Relaxed surfaces of Zr2Ta2C3 (R-3m)

Miller indices refer to the conventional cell with roughly a = 3.2 Å, c = 30.9 Å. A slab's termination, or an adsorbate's site, needn't be the most stable one. Unless it was free, the lattice is the bulk crystal's, which may come from another functional.

A (0001) slab (3 C, 2 Ta and 2 Zr atoms), relaxed in RPBE:
7
Lattice="3.2535 0 0 -1.6267 2.8176 0 0 0 22.9693" pbc="T T F"
Ta 0 0 7.579
C 0 1.878 8.582
Zr 1.627 0.939 10.161
C 0 0 11.485
Zr 0 1.878 12.808
C 1.627 0.939 14.387
Ta 0 0 15.39

A (0001) slab with CO added as an adsorbate (10 C, 1 O, 6 Ta and 6 Zr atoms), relaxed in RPBE with the first 12 atoms held:
23
Lattice="0 5.6352 0 -4.8802 2.8176 0 0 0 22.9693" pbc="T T F"
Ta 0 0 6.329
Ta -1.627 2.818 6.329
Ta -3.253 5.635 6.329
C -3.253 1.878 7.332
C 0 1.878 7.332
C -1.627 4.696 7.332
Zr -1.627 0.939 8.911
Zr -3.253 3.757 8.911
Zr 0 3.757 8.911
C 0 0 10.235
C -1.627 2.818 10.235
C -3.253 5.635 10.235
Zr -1.619 4.7 11.538
Zr -0.004 1.881 11.591
Zr -3.253 7.509 11.591
C -0.019 3.749 13.075
C -3.225 3.773 13.121
C -1.643 6.562 13.075
Ta -1.642 2.891 14.211
Ta -3.197 5.586 14.211
Ta -0.138 5.556 14.228
C -1.459 4.793 15.541
O -2.521 4.18 16.015

A (0001) slab with CO added as an adsorbate (10 C, 1 O, 6 Ta and 6 Zr atoms), relaxed in RPBE with the first 12 atoms held:
23
Lattice="0 5.6352 0 -4.8802 2.8176 0 0 0 22.9693" pbc="T T F"
Ta 0 0 6.329
Ta -1.627 2.818 6.329
Ta -3.253 5.635 6.329
C -3.253 1.878 7.332
C 0 1.878 7.332
C -1.627 4.696 7.332
Zr -1.627 0.939 8.911
Zr -3.253 3.757 8.911
Zr 0 3.757 8.911
C 0 0 10.235
C -1.627 2.818 10.235
C -3.253 5.635 10.235
Zr -3.254 1.878 11.564
Zr 0 1.879 11.564
Zr -1.626 4.696 11.564
C -1.645 0.95 13.123
C 0 3.735 13.117
C -3.235 3.768 13.123
Ta -1.626 2.819 14.141
Ta -3.254 5.636 14.141
Ta 0 5.633 14.172
C 0 5.618 16.292
O 0 5.611 17.458
